Relaxed structures from a DFT study of the Σ25 (430)[001] symmetric tilt grain boundary in rock-salt ZrN

They can include metastable forms and reference structures, such as a clean host or a free molecule. Learned potentials proposed many of the starting structures, and made any amorphous part.

One form of the boundary (50 N and 50 Zr atoms), relaxed in r2SCAN:
100
Lattice="4.5859 0 0 2.2929 11.4647 0 0 0 23.641" pbc="T T T"
N 1.146 0.886 0.164
Zr 3.439 0.886 0.16
N 1.146 4.003 0.545
Zr 3.439 4.097 0.553
Zr 3.439 7.402 1.221
N 5.732 7.405 1.213
Zr 3.439 10.532 1.701
N 5.732 10.543 1.66
Zr 1.146 2.247 1.934
N 3.439 2.213 1.94
Zr 1.146 5.474 2.349
N 3.439 5.491 2.434
N 3.439 8.803 3.161
Zr 5.732 8.761 3.184
N 1.146 0.414 3.505
Zr 3.439 0.454 3.472
N 1.146 3.601 3.724
Zr 3.439 3.588 3.694
Zr 3.439 6.82 4.24
N 5.732 6.928 4.313
N 5.732 10.08 5.098
Zr 1.146 1.86 5.2
N 3.439 1.868 5.225
Zr 3.439 10.031 5.211
Zr 1.146 5.084 5.341
N 3.439 5.039 5.371
N 1.146 0.225 6.809
Zr 3.439 0.203 6.807
N 1.146 3.397 6.823
Zr 3.439 3.461 6.817
N 3.439 8.48 6.962
Zr 5.732 8.511 7.005
Zr 1.146 5.124 8.289
N 3.439 5.098 8.277
Zr 1.146 1.891 8.445
N 3.439 1.918 8.453
N 5.732 10.179 8.592
Zr 3.439 10.251 8.611
Zr 3.439 7.161 8.818
N 5.732 7.075 9.12
N 1.146 3.616 9.902
Zr 3.439 3.708 9.975
N 1.146 0.491 10.203
Zr 3.439 0.473 10.187
Zr 5.732 8.78 10.44
N 3.439 8.762 10.491
Zr 1.146 5.528 11.224
N 3.439 5.535 11.199
N 3.439 2.22 11.66
Zr 1.146 2.283 11.684
Zr 3.439 10.578 11.98
N 5.732 10.578 11.985
Zr 3.439 7.368 12.374
N 5.732 7.461 12.366
N 1.146 4.06 13.034
Zr 3.439 4.062 13.041
N 1.146 0.921 13.481
Zr 3.439 0.933 13.522
Zr 5.732 9.218 13.754
N 3.439 9.252 13.76
Zr 5.732 5.991 14.169
N 3.439 5.974 14.255
Zr 1.146 2.703 15.005
N 3.439 2.661 14.981
Zr 3.439 11.01 15.292
N 5.732 11.051 15.326
Zr 3.439 7.877 15.515
N 5.732 7.864 15.544
N 1.146 4.536 16.134
Zr 3.439 4.645 16.06
N 1.146 1.385 16.919
Zr 3.439 1.433 17.031
N 3.439 9.596 17.046
Zr 5.732 9.605 17.02
N 3.439 6.426 17.191
Zr 5.732 6.381 17.162
Zr 3.439 8.003 18.637
N 5.732 8.068 18.644
N 5.732 11.24 18.63
Zr 3.439 11.262 18.628
Zr 1.146 2.953 18.826
N 3.439 2.985 18.783
Zr 5.732 6.341 20.109
N 3.439 6.367 20.098
N 3.439 9.547 20.273
Zr 5.732 9.574 20.265
Zr 3.439 1.214 20.431
N 1.146 1.285 20.413
Zr 3.439 4.304 20.638
N 1.146 4.39 20.941
N 5.732 7.849 21.723
Zr 3.439 7.756 21.796
Zr 3.439 10.991 22.007
N 5.732 10.974 22.023
Zr 1.146 2.685 22.26
N 3.439 2.703 22.311
N 3.439 5.929 23.019
Zr 5.732 5.937 23.044
N 3.439 9.245 23.481
Zr 5.732 9.181 23.505

One form of the boundary (100 N and 100 Zr atoms), relaxed in r2SCAN:
200
Lattice="9.1718 0 0 -2.2929 11.4647 0 0 0 23.6775" pbc="T T T"
Zr 1.115 7.169 0.022
Zr 5.762 7.181 0.011
N 3.441 10.397 0.419
N -1.147 10.333 0.491
Zr 1.133 10.337 0.488
Zr 5.746 10.336 0.485
N 1.148 2.04 0.692
Zr 3.438 2.056 0.675
N 5.73 2.061 0.683
Zr 8.026 2.063 0.683
N 5.714 5.225 0.948
N 1.166 5.225 0.952
Zr 3.441 5.325 0.999
Zr 8.024 5.284 0.952
Zr 3.445 8.601 1.867
Zr -1.149 8.541 2.135
N 1.161 8.562 2.074
N 5.722 8.563 2.087
N 3.443 0.319 2.244
Zr 1.143 0.277 2.273
Zr 5.737 0.304 2.27
N 8.024 0.33 2.266
N 3.44 3.454 2.337
Zr 1.115 3.562 2.344
Zr 5.765 3.559 2.348
N 8.026 3.541 2.404
N 3.441 6.708 2.705
Zr 3.434 1.83 3.932
N 1.142 1.888 3.932
N 5.737 1.897 3.932
Zr 8.029 1.908 3.932
Zr 3.434 4.935 3.932
N 1.148 5.08 3.932
N 5.729 5.074 3.932
Zr 8.03 5.232 3.932
Zr 1.52 7.149 3.932
Zr 5.361 7.138 3.932
N -1.149 10.097 3.932
N 3.442 10.085 3.932
Zr 1.137 10.175 3.932
Zr 5.743 10.174 3.932
N 3.441 6.708 5.16
N 3.44 3.454 5.527
N 8.026 3.541 5.461
Zr 1.115 3.562 5.52
Zr 5.765 3.559 5.516
Zr 1.143 0.277 5.592
N 3.443 0.319 5.621
Zr 5.737 0.304 5.595
N 8.024 0.33 5.598
Zr -1.149 8.541 5.73
N 1.161 8.562 5.79
N 5.722 8.563 5.777
Zr 3.445 8.601 5.997
N 1.166 5.225 6.913
N 5.714 5.225 6.916
Zr 3.441 5.325 6.865
Zr 8.024 5.284 6.913
N 1.148 2.04 7.172
Zr 3.438 2.056 7.19
N 5.73 2.061 7.181
Zr 8.026 2.063 7.181
N -1.147 10.333 7.373
Zr 1.133 10.337 7.376
Zr 5.746 10.336 7.38
N 3.441 10.397 7.445
Zr 1.115 7.169 7.843
N -1.143 7.219 7.87
Zr 5.762 7.181 7.853
N 3.436 7.215 7.979
N 3.441 3.818 8.617
N 8.025 3.795 8.618
Zr 1.142 3.855 8.666
Zr 5.738 3.861 8.669
N 3.438 0.663 8.945
N 8.028 0.681 8.942
Zr 1.144 0.689 8.975
Zr 5.736 0.677 8.959
Zr -1.148 8.973 9.204
N 1.147 9.007 9.247
Zr 3.442 8.991 9.25
N 5.733 9.02 9.251
Zr -1.146 5.732 9.852
N 1.153 5.734 9.851
Zr 3.439 5.732 9.852
N 5.726 5.731 9.852
N 1.146 2.445 10.452
Zr 3.437 2.474 10.453
N 5.731 2.457 10.456
Zr 8.027 2.492 10.499
Zr 1.143 10.788 10.744
Zr 5.735 10.776 10.728
N -1.149 10.784 10.761
N 3.441 10.801 10.758
Zr 1.141 7.604 11.034
Zr 5.737 7.61 11.037
N 3.438 7.647 11.086
N -1.146 7.67 11.085
N 3.443 4.249 11.725
N 8.022 4.245 11.834
Zr 1.116 4.284 11.85
Zr 5.764 4.295 11.86
Zr 1.133 1.129 12.323
N 3.438 1.067 12.258
Zr 5.746 1.127 12.327
N 8.026 1.132 12.33
Zr -1.147 9.402 12.522
N 1.149 9.404 12.522
Zr 3.44 9.408 12.514
N 5.731 9.424 12.531
Zr 3.438 6.14 12.838
Zr -1.145 6.181 12.79
N 1.165 6.239 12.787
N 5.713 6.24 12.79
Zr 3.433 2.864 13.706
N 1.157 2.902 13.926
N 5.718 2.903 13.913
Zr 8.027 2.923 13.973
N -1.145 11.135 14.105
N 3.436 11.145 14.082
Zr 1.142 11.161 14.108
Zr 5.736 11.188 14.112
N -1.147 7.924 14.242
Zr 1.114 7.906 14.187
Zr 5.764 7.903 14.183
N 3.439 8.011 14.176
N 3.438 4.756 14.543
Zr 1.136 1.291 15.771
Zr 5.741 1.29 15.771
N 3.437 1.379 15.771
N 8.028 1.367 15.771
Zr 1.517 4.327 15.771
Zr 5.358 4.316 15.771
Zr -1.151 6.233 15.771
N 1.15 6.39 15.771
N 5.731 6.385 15.771
Zr 3.445 6.53 15.771
Zr -1.15 9.557 15.771
N 1.142 9.567 15.771
Zr 3.445 9.634 15.771
N 5.737 9.577 15.771
N 3.438 4.756 16.999
N -1.147 7.924 17.3
Zr 1.114 7.906 17.355
Zr 5.764 7.903 17.359
N 3.439 8.011 17.366
N -1.145 11.135 17.437
Zr 1.142 11.161 17.434
Zr 5.736 11.188 17.43
N 3.436 11.145 17.459
N 1.157 2.902 17.616
N 5.718 2.903 17.629
Zr 8.027 2.923 17.568
Zr 3.433 2.864 17.836
Zr 3.438 6.14 18.704
Zr -1.145 6.181 18.752
N 1.165 6.239 18.755
N 5.713 6.24 18.752
Zr -1.147 9.402 19.02
N 1.149 9.404 19.02
Zr 3.44 9.408 19.028
N 5.731 9.424 19.011
Zr 1.133 1.129 19.219
Zr 5.746 1.127 19.215
N 8.026 1.132 19.212
N 3.438 1.067 19.284
N 8.022 4.245 19.708
Zr 1.116 4.284 19.692
Zr 5.764 4.295 19.681
N 3.443 4.249 19.817
Zr 1.141 7.604 20.507
N 3.438 7.647 20.456
Zr 5.737 7.61 20.505
N -1.146 7.67 20.457
N -1.149 10.784 20.78
Zr 1.143 10.788 20.797
N 3.441 10.801 20.783
Zr 5.735 10.776 20.814
Zr 8.027 2.492 21.043
N 1.146 2.445 21.09
Zr 3.437 2.474 21.089
N 5.731 2.457 21.086
Zr -1.146 5.732 21.69
N 1.153 5.734 21.691
Zr 3.439 5.732 21.69
N 5.726 5.731 21.69
Zr -1.148 8.973 22.338
N 1.147 9.007 22.295
Zr 3.442 8.991 22.292
N 5.733 9.02 22.291
Zr 1.144 0.689 22.567
N 3.438 0.663 22.597
Zr 5.736 0.677 22.583
N 8.028 0.681 22.6
N 3.441 3.818 22.925
N 8.025 3.795 22.924
Zr 1.142 3.855 22.876
Zr 5.738 3.861 22.873
N 3.436 7.215 23.563
N -1.143 7.219 23.672

One form of the boundary (102 N and 102 Zr atoms), relaxed in r2SCAN:
204
Lattice="9.1718 0 0 -2.2929 11.4647 0 0 0 24.1335" pbc="T T T"
N 2.278 8.089 0.042
Zr -0.015 8.188 0.043
Zr 4.567 8.184 0.044
N 6.862 8.116 0.06
N 4.568 0.005 0.617
Zr 4.544 11.44 0.574
N 6.857 11.449 0.59
Zr 0.006 11.455 0.631
N 4.571 3.225 1.148
Zr 6.845 3.217 1.141
N -0.019 3.28 1.128
Zr 2.294 3.205 1.173
N -0.017 6.373 1.499
Zr 2.284 6.361 1.509
N 4.575 6.372 1.486
Zr 6.861 6.369 1.512
Zr 2.268 9.543 1.8
Zr 6.868 9.578 1.843
N -0.018 9.501 1.873
N 4.57 9.502 1.859
Zr -0.002 1.407 2.38
N 6.845 1.449 2.44
N 2.304 1.454 2.516
Zr 4.556 1.427 2.61
Zr 4.571 4.643 3.045
N 6.857 4.596 3.03
Zr -0.017 4.59 3.06
N 2.278 4.579 3.055
Zr -0.003 7.746 3.301
N 2.28 7.727 3.316
Zr 4.571 7.728 3.316
N 6.874 7.724 3.324
N 2.28 10.915 3.563
N 6.859 10.905 3.588
Zr 0.033 10.968 3.56
Zr 4.512 10.985 3.555
N -0.023 2.888 4.4
N 4.554 2.841 4.495
Zr 6.761 2.801 4.485
Zr 2.374 2.856 4.505
N -0.006 5.963 4.92
N 4.579 5.986 4.926
Zr 2.282 5.951 4.964
Zr 6.88 5.955 4.96
N -0.001 9.15 5.018
Zr 2.287 9.22 5.004
N 4.585 9.18 5.01
Zr 6.886 9.2 5.013
Zr -0.06 0.944 5.191
N 7.015 0.869 5.206
Zr 0.013 4.17 6.578
N 6.882 4.243 6.65
Zr 4.591 4.315 6.557
Zr 0.008 7.5 6.621
Zr 4.586 7.514 6.622
N 6.883 7.547 6.6
N 2.296 7.554 6.596
N 2.298 10.702 6.569
N 6.882 10.698 6.611
Zr 0.044 10.757 6.598
Zr 4.564 10.751 6.589
N 2.306 4.255 6.656
Zr 4.613 0.927 7.857
N 2.352 0.976 7.884
N 6.885 0.95 7.982
Zr 0.043 0.98 8.009
N 0.007 9.222 8.176
Zr 2.293 9.176 8.209
N 4.591 9.221 8.222
Zr 6.896 9.205 8.199
N 0.006 6.011 8.332
N 4.596 6.018 8.328
Zr 6.889 6.044 8.334
Zr 2.301 6.061 8.34
Zr 2.327 2.949 8.685
Zr 6.891 2.952 8.655
N 0.021 2.946 8.842
N 4.612 2.93 8.783
N 2.313 11.046 9.561
N 6.886 10.953 9.634
Zr 0.017 11.04 9.665
Zr 4.609 11.044 9.685
Zr 0.018 7.814 9.939
Zr 4.591 7.797 9.939
N 6.889 7.777 9.935
N 2.31 7.775 9.95
Zr 4.608 4.642 10.193
N 6.894 4.644 10.235
Zr 0.009 4.66 10.194
N 2.309 4.659 10.233
N 2.318 1.509 10.793
N 6.895 1.478 10.836
Zr 0.023 1.459 10.88
Zr 4.603 1.483 10.852
N 0.016 9.568 11.392
Zr 2.306 9.642 11.364
N 4.596 9.563 11.397
Zr 6.894 9.616 11.392
N 0.014 6.443 11.74
Zr 2.308 6.442 11.731
N 4.6 6.444 11.744
Zr 6.894 6.439 11.745
N 0.017 3.349 12.126
Zr 2.312 3.281 12.11
Zr 6.894 3.277 12.11
N 4.601 3.376 12.109
Zr 2.334 0.025 12.64
N 0.021 0.016 12.657
Zr 6.872 0.01 12.698
N 2.31 11.46 12.684
Zr 0.033 8.248 13.208
N 2.308 8.24 13.214
N 6.898 8.185 13.195
Zr 4.585 8.26 13.239
Zr 0.018 5.095 13.578
N 2.304 5.093 13.553
Zr 4.595 5.104 13.575
N 6.896 5.091 13.566
Zr 0.011 1.887 13.909
Zr 4.611 1.921 13.867
N 2.309 1.963 13.925
N 6.897 1.964 13.94
Zr 6.881 10.057 14.447
N 0.034 10.015 14.507
N 4.575 10.011 14.582
Zr 2.323 10.038 14.677
Zr 2.308 6.822 15.111
N 0.021 6.868 15.096
N 4.601 6.885 15.122
Zr 6.896 6.875 15.126
N 0.005 3.741 15.39
Zr 2.308 3.737 15.382
N 4.599 3.738 15.383
Zr 6.882 3.719 15.368
Zr 2.367 0.48 15.622
N 4.598 0.55 15.63
Zr 6.846 0.497 15.627
N 0.02 0.56 15.654
N 6.902 8.576 16.467
N 2.325 8.624 16.561
Zr 4.505 8.609 16.572
Zr 0.118 8.664 16.552
Zr -0.002 5.51 17.027
N 2.3 5.478 16.993
Zr 4.597 5.514 17.031
N 6.885 5.501 16.986
Zr 4.592 2.245 17.071
Zr -0.007 2.265 17.08
N 2.293 2.285 17.077
N 6.88 2.315 17.085
Zr 6.939 10.521 17.257
N -0.136 10.596 17.273
N 4.581 0.763 18.636
Zr 2.288 7.15 18.624
Zr 6.866 7.294 18.645
Zr 2.315 0.714 18.655
Zr 6.835 0.708 18.664
N -0.004 0.767 18.677
N -0.004 3.918 18.666
N 4.582 3.911 18.663
Zr 2.292 3.951 18.689
Zr 6.871 3.965 18.688
N -0.003 7.222 18.716
N 4.573 7.21 18.722
Zr 2.266 10.537 19.923
N -0.006 10.515 20.049
N 4.527 10.489 19.95
Zr 6.836 10.485 20.076
N 6.871 2.243 20.242
N 2.288 2.243 20.289
Zr -0.017 2.26 20.265
Zr 4.585 2.289 20.276
Zr -0.011 5.421 20.4
N 2.282 5.446 20.394
Zr 4.578 5.403 20.407
N 6.873 5.453 20.399
Zr -0.012 8.513 20.722
N 2.267 8.535 20.85
Zr 4.551 8.516 20.752
N 6.858 8.519 20.908
N 4.566 0.419 21.627
Zr 6.862 0.424 21.732
N -0.008 0.512 21.701
Zr 2.27 0.42 21.752
N -0.01 3.687 22.002
Zr 2.288 3.667 22.006
N 4.569 3.69 22.017
Zr 6.86 3.65 22.006
N -0.015 6.82 22.302
Zr 2.271 6.823 22.26
N 4.57 6.806 22.3
Zr 6.87 6.805 22.261
N -0.016 9.987 22.903
Zr 2.276 9.982 22.919
N 4.561 9.956 22.86
Zr 6.856 10.006 22.947
Zr 4.573 1.823 23.431
Zr -0.015 1.849 23.458
N 2.283 1.902 23.464
N 6.863 1.897 23.459
Zr -0.015 5.025 23.811
N 2.279 5.021 23.811
Zr 4.571 5.022 23.798
N 6.865 5.022 23.807

One form of the boundary (52 N and 52 Zr atoms), relaxed in r2SCAN:
104
Lattice="4.5859 0 0 2.2929 11.4647 0 0 0 24.892" pbc="T T T"
N 3.499 10.511 0.295
Zr 5.79 10.512 0.359
N 1.203 2.178 0.711
Zr 3.493 2.17 0.754
Zr 3.51 5.408 1.026
N 1.217 5.407 1.128
Zr 3.505 8.646 1.622
N 5.791 8.729 1.645
Zr 1.187 0.459 2.237
N 3.478 0.418 2.258
Zr 1.194 3.585 2.535
N 3.485 3.574 2.518
N 3.545 6.756 2.756
Zr 5.824 6.912 2.842
Zr 5.842 10.107 3.867
Zr 3.465 1.775 4.141
N 1.177 1.876 4.103
N 1.18 5.036 4.198
Zr 3.479 5.085 4.179
N 1.679 8.263 4.496
Zr 5.697 6.614 5.745
Zr 1.148 3.398 5.793
N 3.438 3.447 5.802
N 3.472 6.552 5.77
N 3.416 0.222 5.885
Zr 1.136 0.288 5.915
Zr 3.215 8.596 6.327
N 5.638 8.349 7.024
N 1.118 5.111 7.348
Zr 3.412 5.152 7.422
Zr 3.412 1.914 7.506
N 1.113 1.941 7.571
N 3.349 10.229 7.919
Zr 5.643 10.251 7.879
N 3.377 6.989 8.674
Zr 5.668 7.004 8.726
Zr 1.105 3.732 9.082
N 3.393 3.667 9.083
Zr 1.088 0.532 9.376
N 3.38 0.54 9.414
Zr 3.37 8.805 9.931
N 5.664 8.9 9.917
N 5.668 5.565 10.449
Zr 3.375 5.55 10.486
N 1.089 2.286 10.896
Zr 3.383 2.334 10.856
N 3.378 10.656 11.298
Zr 5.671 10.651 11.325
N 3.376 7.502 11.744
Zr 5.666 7.441 11.773
Zr 1.085 4.176 12.217
N 3.377 4.115 12.271
N 3.38 0.954 12.741
Zr 1.089 0.953 12.805
Zr 3.386 9.295 13.2
N 5.676 9.287 13.157
Zr 3.369 6.057 13.472
N 5.661 6.058 13.574
N 1.088 2.736 14.091
Zr 3.373 2.819 14.068
N 3.401 11.046 14.704
Zr 5.692 11.005 14.683
N 3.393 7.891 14.964
Zr 5.685 7.88 14.981
N 3.334 4.709 15.202
Zr 1.055 4.552 15.288
Zr 1.036 1.358 16.313
N 5.702 9.589 16.549
Zr 3.4 6.379 16.625
N 5.699 6.428 16.644
Zr 3.414 9.689 16.587
N 5.2 3.202 16.942
Zr 1.182 4.851 18.191
N 3.407 4.913 18.216
N 3.441 8.018 18.248
Zr 5.731 8.066 18.239
N 3.463 11.243 18.331
Zr 5.743 11.176 18.361
Zr 3.663 2.869 18.773
N 1.241 3.116 19.47
N 5.761 6.354 19.794
Zr 3.467 6.313 19.868
N 5.766 9.524 20.017
Zr 3.467 9.551 19.952
Zr 1.235 1.214 20.325
N 3.53 1.236 20.365
N 3.501 4.475 21.12
Zr 1.211 4.461 21.172
Zr 5.774 7.733 21.528
N 3.486 7.797 21.529
Zr 5.791 10.932 21.822
N 3.499 10.925 21.86
N 1.215 2.564 22.363
Zr 3.509 2.66 22.377
N 1.211 5.9 22.895
Zr 3.504 5.915 22.932
Zr 3.496 9.131 23.302
N 5.79 9.179 23.342
N 3.501 0.809 23.744
Zr 1.208 0.814 23.771
Zr 1.213 4.024 24.219
N 3.503 3.963 24.19
N 3.502 7.349 24.717
Zr 5.794 7.289 24.663

One form of the boundary (56 N and 56 Zr atoms), relaxed in r2SCAN:
112
Lattice="4.5859 0 0 2.2929 11.4647 0 0 0 26.9702" pbc="T T T"
N 1.146 0.528 0.427
Zr 3.439 0.541 0.578
N 1.146 3.705 1.015
Zr 3.439 3.722 0.992
Zr 3.439 6.832 1.298
N 5.732 6.863 1.286
N 5.732 10.013 1.518
Zr 3.439 10.13 1.582
N 3.439 1.995 2.384
Zr 1.146 1.795 2.558
N 3.439 5.083 2.836
Zr 1.146 5.078 2.936
N 3.439 8.295 2.981
Zr 5.732 8.344 2.99
N 3.439 11.409 3.21
Zr 3.439 3.358 4.307
N 1.146 3.262 4.534
N 5.732 6.664 4.543
Zr 3.439 6.656 4.568
N 5.732 9.759 4.6
Zr 3.439 9.866 4.553
Zr 3.439 0.001 5.861
N 1.146 0.069 5.969
Zr 5.732 8.205 6.18
N 3.439 8.347 6.203
Zr 1.146 5.14 6.305
Zr 1.146 2.118 6.542
N 3.439 1.935 6.875
N 5.732 10.123 7.559
Zr 3.439 10.131 7.656
N 5.732 6.893 7.946
Zr 3.439 6.918 7.952
N 1.146 3.676 8.217
Zr 3.439 3.651 8.219
N 1.146 0.472 8.922
Zr 3.439 0.495 8.944
N 3.439 8.696 9.399
Zr 5.732 8.717 9.369
Zr 1.146 5.507 9.658
N 3.439 5.523 9.724
Zr 1.146 2.327 10.087
N 3.439 2.385 10.13
N 5.732 10.515 10.737
Zr 3.439 10.54 10.801
Zr 3.439 7.335 11.189
N 5.732 7.332 11.153
N 1.146 4.174 11.502
Zr 3.439 4.162 11.497
N 1.146 0.915 12.045
Zr 3.439 0.946 11.972
N 3.439 9.141 12.633
Zr 5.732 9.16 12.619
N 3.439 5.965 12.97
Zr 5.732 5.965 12.975
Zr 1.146 2.776 13.266
N 3.439 2.828 13.336
N 5.732 10.936 13.912
Zr 3.439 10.924 14.063
Zr 3.439 7.742 14.477
N 5.732 7.76 14.5
N 1.146 4.601 14.771
Zr 3.439 4.633 14.783
N 1.146 1.452 15.003
Zr 3.439 1.335 15.067
N 3.439 9.469 15.869
Zr 5.732 9.67 16.043
N 3.439 6.382 16.321
Zr 5.732 6.386 16.421
Zr 1.146 3.121 16.475
N 3.439 3.17 16.466
N 3.439 0.056 16.695
Zr 3.439 8.107 17.792
Zr 3.439 1.598 18.038
N 1.146 4.801 18.028
N 5.732 8.203 18.019
N 1.146 1.706 18.085
Zr 3.439 4.808 18.053
Zr 1.146 -0.001 19.346
N 5.732 11.395 19.454
N 3.439 3.118 19.688
Zr 1.146 3.26 19.665
Zr 5.732 6.325 19.79
Zr 5.732 9.346 20.027
N 3.439 9.53 20.36
N 1.146 1.341 21.044
Zr 3.439 1.334 21.141
Zr 3.439 4.547 21.437
N 1.146 4.572 21.431
Zr 3.439 7.814 21.704
N 5.732 7.789 21.702
Zr 3.439 10.969 22.429
N 5.732 10.993 22.407
Zr 1.146 2.748 22.854
N 3.439 2.769 22.884
Zr 5.732 5.958 23.143
N 3.439 5.942 23.209
N 3.439 9.08 23.615
Zr 5.732 9.138 23.572
N 1.146 0.95 24.222
Zr 3.439 0.925 24.286
N 1.146 4.133 24.638
Zr 3.439 4.13 24.674
Zr 3.439 7.303 24.982
N 5.732 7.291 24.987
Zr 3.439 10.518 25.457
N 5.732 10.55 25.53
Zr 1.146 2.305 26.104
N 3.439 2.324 26.119
Zr 1.146 5.499 26.46
N 3.439 5.499 26.456
N 3.439 8.637 26.821
Zr 5.732 8.689 26.752

The cleaved cell (50 N and 50 Zr atoms, net moment 1 μB), relaxed in r2SCAN with forces of up to 0.10 eV/Å left:
100
Lattice="4.5859 0 0 2.2929 11.4647 0 0 0 36.641" pbc="T T F"
N 3.44 8.445 6.111
Zr 5.733 8.445 6.233
N 3.44 4.961 6.598
Zr 1.147 5.002 6.697
N 5.733 10.178 7.39
Zr 3.44 10.111 7.552
Zr 3.44 6.89 7.687
N 5.733 6.873 7.792
N 1.147 3.733 8.325
Zr 3.44 3.738 8.385
Zr 3.44 0.412 8.84
N 1.147 0.458 8.828
Zr 5.733 8.689 9.215
N 3.44 8.757 9.224
N 3.44 5.49 9.698
Zr 1.147 5.582 9.702
Zr 1.147 2.3 10.097
N 3.44 2.28 10.181
N 5.733 10.602 10.604
Zr 3.44 10.597 10.696
Zr 3.44 7.361 11.041
N 5.733 7.369 11.085
N 1.147 4.088 11.521
Zr 3.44 4.086 11.558
N 1.147 0.966 12.03
Zr 3.44 0.968 12.061
N 3.44 9.233 12.415
Zr 5.733 9.213 12.389
Zr 5.733 5.925 12.829
N 3.44 5.939 12.855
Zr 1.147 2.721 13.532
N 3.44 2.691 13.513
Zr 3.44 11.023 13.877
N 5.733 11.086 13.893
Zr 3.44 7.843 14.12
N 5.733 7.864 14.146
Zr 3.44 4.625 14.686
N 1.147 4.474 14.813
N 1.147 1.383 15.47
Zr 3.44 1.426 15.573
N 3.44 9.619 15.618
Zr 5.733 9.608 15.608
N 3.44 6.419 15.808
Zr 5.733 6.366 15.775
Zr 3.44 8.035 17.209
N 5.733 8.098 17.232
Zr 3.44 11.293 17.211
N 5.733 11.278 17.176
Zr 1.147 3.023 17.293
N 3.44 3.026 17.295
N 3.44 6.407 18.689
Zr 5.733 6.385 18.694
N 3.44 9.587 18.843
Zr 5.733 9.64 18.84
N 1.147 1.358 18.938
Zr 3.44 1.25 18.977
Zr 3.44 4.331 19.171
N 1.147 4.438 19.504
N 5.733 7.899 20.29
Zr 3.44 7.807 20.365
Zr 3.44 11.073 20.543
N 5.733 11.019 20.604
Zr 1.147 2.737 20.823
N 3.44 2.781 20.868
N 3.44 5.99 21.602
Zr 5.733 5.976 21.615
N 3.44 9.278 22.03
Zr 5.733 9.214 22.072
Zr 3.44 0.973 22.31
N 1.147 0.96 22.393
N 1.147 4.062 22.785
Zr 3.44 4.165 22.782
N 5.733 7.434 23.43
Zr 3.44 7.417 23.462
Zr 3.44 10.577 23.831
N 5.733 10.61 23.852
N 3.44 2.33 24.137
Zr 1.147 2.331 24.185
Zr 1.147 5.532 24.612
N 3.44 5.533 24.717
N 3.44 8.781 25.275
Zr 5.733 8.731 25.398
N 1.147 0.485 25.606
Zr 3.44 0.566 25.583
N 1.147 3.75 26.018
Zr 3.44 3.671 26.019
Zr 3.44 6.805 26.539
N 5.733 6.837 26.534
N 5.733 10.208 27.016
Zr 3.44 10.263 27.033
Zr 1.147 1.906 27.395
N 3.44 1.882 27.438
Zr 1.147 4.993 27.79
N 3.44 5.131 27.924
Zr 3.44 0.16 28.742
N 1.147 0.037 28.896
Zr 3.44 3.253 29.123
N 1.147 3.328 29.321
Zr 1.147 1.52 30.385
N 3.44 1.507 30.53

The cleaved cell (50 N and 50 Zr atoms, net moment 2.2 μB), relaxed in r2SCAN with forces of up to 0.16 eV/Å left:
100
Lattice="4.5859 0 0 2.2929 11.4647 0 0 0 36.641" pbc="T T F"
N 5.733 9.804 5.897
Zr 3.44 9.82 6.031
N 1.147 0.129 7.13
Zr 3.44 0.071 7.309
N 3.44 8.419 7.561
Zr 5.733 8.42 7.616
Zr 1.147 5.135 8.149
N 3.44 5.135 8.219
Zr 1.147 1.819 8.583
N 3.44 1.867 8.601
N 5.733 10.193 8.993
Zr 3.44 10.206 9.073
Zr 3.44 7.006 9.283
N 5.733 6.906 9.403
Zr 3.44 3.709 9.816
N 1.147 3.743 9.869
N 1.147 0.58 10.422
Zr 3.44 0.522 10.467
Zr 5.733 8.771 10.783
N 3.44 8.759 10.855
Zr 1.147 5.566 11.246
N 3.44 5.56 11.255
N 3.44 2.342 11.757
Zr 1.147 2.389 11.786
Zr 3.44 10.641 12.225
N 5.733 10.623 12.236
Zr 3.44 7.386 12.617
N 5.733 7.436 12.605
Zr 3.44 4.125 13.125
N 1.147 4.143 13.151
N 1.147 1.002 13.647
Zr 3.44 0.999 13.714
N 3.44 9.298 13.979
Zr 5.733 9.276 14.008
Zr 5.733 5.998 14.345
N 3.44 5.988 14.438
N 3.44 2.74 15.108
Zr 1.147 2.749 15.164
Zr 3.44 11.065 15.5
N 5.733 11.118 15.519
Zr 3.44 7.909 15.723
N 5.733 7.881 15.736
Zr 3.44 4.68 16.228
N 1.147 4.584 16.288
N 1.147 1.439 17.11
Zr 3.44 1.459 17.207
N 3.44 9.643 17.233
Zr 5.733 9.644 17.218
Zr 5.733 6.412 17.348
N 3.44 6.446 17.387
Zr 3.44 8.034 18.816
N 5.733 8.102 18.837
Zr 3.44 11.289 18.833
N 5.733 11.282 18.834
N 3.44 3.007 19.009
Zr 1.147 2.983 19.059
N 3.44 6.382 20.265
Zr 5.733 6.354 20.277
N 3.44 9.58 20.46
Zr 5.733 9.598 20.461
N 1.147 1.3 20.618
Zr 3.44 1.254 20.626
Zr 3.44 4.344 20.904
N 1.147 4.415 21.15
Zr 3.44 7.78 21.947
N 5.733 7.851 21.889
Zr 3.44 11.004 22.221
N 5.733 10.989 22.218
Zr 1.147 2.69 22.459
N 3.44 2.704 22.547
N 3.44 5.882 23.145
Zr 5.733 5.943 23.217
Zr 5.733 9.184 23.681
N 3.44 9.254 23.687
N 1.147 0.906 24.047
Zr 3.44 0.888 23.99
N 1.147 4.034 24.37
Zr 3.44 4.107 24.427
Zr 3.44 7.351 24.965
N 5.733 7.356 25.032
N 5.733 10.556 25.484
Zr 3.44 10.506 25.594
N 3.44 2.237 25.8
Zr 1.147 2.303 25.777
Zr 1.147 5.449 26.244
N 3.44 5.504 26.275
Zr 5.733 8.614 26.835
N 3.44 8.653 26.851
N 1.147 0.532 27.226
Zr 3.44 0.558 27.256
Zr 3.44 3.653 27.626
N 1.147 3.632 27.658
Zr 3.44 6.753 28.046
N 5.733 6.878 28.167
Zr 1.147 1.895 28.964
N 3.44 1.777 29.12
Zr 1.147 4.995 29.356
N 3.44 5.078 29.55
Zr 3.44 3.262 30.605
N 1.147 3.257 30.744
